Relaxed structures: R-3m CdCl2(0001) on F-43m GaAs(111)B

4 cells of CdCl2(0001) on 4 of GaAs(111)B, with [2-1-10] along [10-1]; the film is strained by +4.0% and +4.0% in the plane and −4.0% along its normal. The learned potential PET-MAD placed the film on the substrate, for up to three pairs of terminations. DFT then relaxed up to 6 Å on each side of the interface, with the rest of the substrate held and the rest of the film rigid, and the same atoms of each slab alone.

The interface (28 As, 16 Cd, 32 Cl and 28 Ga atoms), relaxed in r2SCAN+rVV10:
104
Lattice="7.9899 0 0 -3.9949 6.9194 0 0 0 56" pbc="T T F"
As -0.003 0.291 6.646
Ga 3.992 2.481 6.562
As -1.746 3.308 6.645
As 1.741 3.31 6.643
Ga -2.154 5.673 6.563
Ga 2.153 5.671 6.558
As 0 6.915 6.706
Ga 0.002 0.004 9.127
Ga -1.991 3.454 9.127
Ga 1.993 3.455 9.125
Ga 0.003 6.918 9.202
As 1.993 1.155 9.992
As 6.001 1.155 9.993
As 0.002 4.604 9.992
As 3.996 4.611 9.982
Ga 1.998 1.153 12.429
Ga 5.992 1.153 12.429
Ga 0 4.613 12.429
Ga 3.995 4.613 12.429
As 0 2.307 13.244
As 3.995 2.307 13.244
As -1.998 5.766 13.244
As 1.998 5.766 13.244
Ga 0 2.307 15.691
Ga 3.995 2.307 15.691
Ga -1.998 5.766 15.691
Ga 1.998 5.766 15.691
As 0 0 16.506
As 3.995 0 16.506
As -1.997 3.46 16.506
As 1.997 3.46 16.506
Ga 0 0 18.952
Ga 3.995 0 18.952
Ga -1.997 3.46 18.952
Ga 1.997 3.46 18.952
As 1.998 1.153 19.768
As 5.992 1.153 19.768
As 0 4.613 19.768
As 3.995 4.613 19.768
Ga 1.998 1.153 22.214
Ga 5.992 1.153 22.214
Ga 0 4.613 22.214
Ga 3.995 4.613 22.214
As -0.009 2.312 22.968
As 4.002 2.312 22.975
As -1.999 5.758 22.976
As 1.993 5.769 23.2
Ga -0.141 2.39 25.383
Ga 4.132 2.396 25.391
Ga -2.005 5.607 25.392
Ga 1.973 5.783 25.807
As 0.102 0.064 26.271
As 3.854 0.084 26.283
As 1.995 3.343 26.268
As -1.995 3.461 26.55
Ga 1.963 1.177 27.465
Cl 0.062 4.687 29.949
Cl 6.004 1.138 29.952
Cl 3.955 4.688 29.951
Cl 2.008 1.198 30.064
Cd -1.987 3.505 31.149
Cd 4.055 0.017 31.384
Cd 7.952 0.017 31.387
Cd 2.008 3.562 31.384
Cl -0.017 2.369 32.64
Cl 4.032 2.368 32.639
Cl -1.987 5.78 32.641
Cl 2.007 5.811 32.777
Cl 0.012 0.048 35.553
Cl 4.006 0.048 35.553
Cl -1.986 3.508 35.553
Cl 2.009 3.508 35.553
Cd 0.012 2.355 36.913
Cd 4.006 2.355 36.913
Cd -1.986 5.815 36.913
Cd 2.009 5.815 36.913
Cl 2.009 1.201 38.273
Cl 6.004 1.201 38.273
Cl 0.012 4.661 38.273
Cl 4.006 4.661 38.273
Cl 0.012 2.355 41.112
Cl 4.006 2.355 41.112
Cl -1.986 5.815 41.112
Cl 2.009 5.815 41.112
Cd 2.009 1.202 42.472
Cd 6.004 1.202 42.472
Cd 0.012 4.661 42.472
Cd 4.007 4.661 42.472
Cl 0.012 0.048 43.832
Cl 4.006 0.048 43.832
Cl -1.986 3.507 43.832
Cl 2.009 3.507 43.832
Cl 2.007 1.2 46.737
Cl 6.002 1.2 46.737
Cl 0.01 4.66 46.737
Cl 4.005 4.66 46.737
Cd 0.01 0.047 48.093
Cd 4.005 0.047 48.093
Cd -1.987 3.507 48.093
Cd 2.008 3.507 48.093
Cl 0.011 2.351 49.457
Cl 4.006 2.351 49.457
Cl -1.987 5.811 49.457
Cl 2.008 5.811 49.457

The strained slab of R-3m CdCl2(0001) alone (16 Cd and 32 Cl atoms), relaxed in r2SCAN+rVV10:
48
Lattice="7.9899 0 0 -3.9949 6.9194 0 0 0 33.6" pbc="T T F"
Cl 2.016 1.213 7.036
Cl 6.011 1.213 7.036
Cl 0.019 4.672 7.036
Cl 4.013 4.672 7.036
Cd 0.02 0.061 8.401
Cd 4.015 0.061 8.401
Cd -1.977 3.521 8.401
Cd 2.018 3.521 8.401
Cl 0.02 2.367 9.756
Cl 4.014 2.367 9.756
Cl -1.978 5.827 9.756
Cl 2.017 5.827 9.756
Cl 0.021 0.059 12.66
Cl 4.016 0.059 12.66
Cl -1.977 3.519 12.66
Cl 2.018 3.519 12.66
Cd 0.021 2.366 14.02
Cd 4.016 2.366 14.02
Cd -1.977 5.825 14.02
Cd 2.018 5.825 14.02
Cl 2.018 1.212 15.38
Cl 6.013 1.212 15.38
Cl 0.021 4.672 15.38
Cl 4.016 4.672 15.38
Cl 0.021 2.366 18.219
Cl 4.016 2.366 18.219
Cl -1.977 5.825 18.219
Cl 2.018 5.825 18.219
Cd 2.018 1.212 19.579
Cd 6.013 1.212 19.579
Cd 0.021 4.672 19.579
Cd 4.016 4.672 19.579
Cl 0.021 0.059 20.939
Cl 4.016 0.059 20.939
Cl -1.977 3.518 20.939
Cl 2.018 3.518 20.939
Cl 2.017 1.211 23.844
Cl 6.011 1.211 23.844
Cl 0.019 4.67 23.844
Cl 4.014 4.67 23.844
Cd 0.019 0.058 25.199
Cd 4.014 0.058 25.199
Cd -1.978 3.518 25.199
Cd 2.017 3.518 25.199
Cl 0.02 2.362 26.564
Cl 4.015 2.362 26.564
Cl -1.978 5.822 26.564
Cl 2.017 5.822 26.564

The interface (28 As, 16 Cd, 32 Cl and 28 Ga atoms), relaxed in r2SCAN+rVV10:
104
Lattice="7.9899 0 0 -3.9949 6.9194 0 0 0 60.48" pbc="T T F"
As -2.003 5.761 7.743
Ga -2.003 3.704 9.301
Ga -3.782 6.794 9.31
Ga -0.223 6.79 9.312
As 5.984 1.148 9.83
Ga 1.994 3.463 10.185
As 1.994 1.129 10.45
As -0.03 4.619 10.45
As 4.017 4.624 10.453
Ga 5.992 1.155 12.547
Ga 1.997 1.166 12.871
Ga 0.011 4.606 12.871
Ga 3.985 4.607 12.875
As 0 2.307 13.606
As 3.995 2.307 13.606
As -1.998 5.766 13.606
As 1.998 5.766 13.606
Ga 0 2.307 16.052
Ga 3.995 2.307 16.052
Ga -1.998 5.766 16.052
Ga 1.998 5.766 16.052
As 0 0 16.867
As 3.995 0 16.867
As -1.997 3.46 16.867
As 1.997 3.46 16.867
Ga 0 0 19.314
Ga 3.995 0 19.314
Ga -1.997 3.46 19.314
Ga 1.997 3.46 19.314
As 1.998 1.153 20.129
As 5.992 1.153 20.129
As 0 4.613 20.129
As 3.995 4.613 20.129
Ga 1.998 1.153 22.576
Ga 5.992 1.153 22.576
Ga 0 4.613 22.576
Ga 3.995 4.613 22.576
As 0 2.307 23.391
As 3.995 2.307 23.391
As -1.998 5.766 23.391
As 1.998 5.766 23.391
Ga -0.007 2.289 25.837
Ga -2.017 5.779 25.838
Ga 2.011 5.783 25.837
Ga 3.988 2.312 25.865
As 7.987 0.003 26.625
As -1.969 3.482 26.67
As 1.954 3.486 26.665
As -0.003 6.886 26.671
Ga -0.002 0.004 29.051
Ga 3.989 0.522 29.061
Ga 2.436 3.209 29.05
Ga 5.538 3.207 29.06
As 1.922 1.129 30.13
As 6.06 1.117 30.133
As 3.98 4.695 30.13
Cl 0.021 2.335 33.201
Cl 4.018 2.308 33.19
Cl -1.951 5.753 33.195
Cl 1.998 5.756 33.2
Cd 2.023 1.157 34.524
Cd 6.012 1.157 34.528
Cd 4.018 4.612 34.525
Cd 0.024 4.615 34.612
Cl 0.024 0.002 35.869
Cl 4.015 0.017 35.904
Cl -1.988 3.456 35.904
Cl 2.033 3.454 35.905
Cl 2.023 1.156 38.757
Cl 6.018 1.156 38.757
Cl 0.026 4.616 38.757
Cl 4.021 4.616 38.757
Cd 0.026 0.003 40.118
Cd 4.021 0.003 40.118
Cd -1.972 3.462 40.118
Cd 2.023 3.462 40.118
Cl 0.026 2.309 41.478
Cl 4.021 2.309 41.478
Cl -1.972 5.768 41.478
Cl 2.023 5.768 41.478
Cl 0.026 0.003 44.316
Cl 4.021 0.003 44.316
Cl -1.972 3.462 44.316
Cl 2.023 3.462 44.316
Cd 0.026 2.309 45.677
Cd 4.021 2.309 45.677
Cd -1.972 5.769 45.677
Cd 2.023 5.769 45.677
Cl 2.023 1.155 47.037
Cl 6.018 1.155 47.037
Cl 0.026 4.615 47.037
Cl 4.021 4.615 47.037
Cl 0.024 2.307 49.941
Cl 4.019 2.307 49.941
Cl -1.973 5.767 49.941
Cl 2.022 5.767 49.941
Cd 2.022 1.155 51.297
Cd 6.017 1.155 51.297
Cd 0.025 4.615 51.297
Cd 4.019 4.615 51.297
Cl -1.973 3.459 52.661
Cl 2.022 3.459 52.661
Cl -3.97 6.919 52.661
Cl 0.025 6.919 52.661
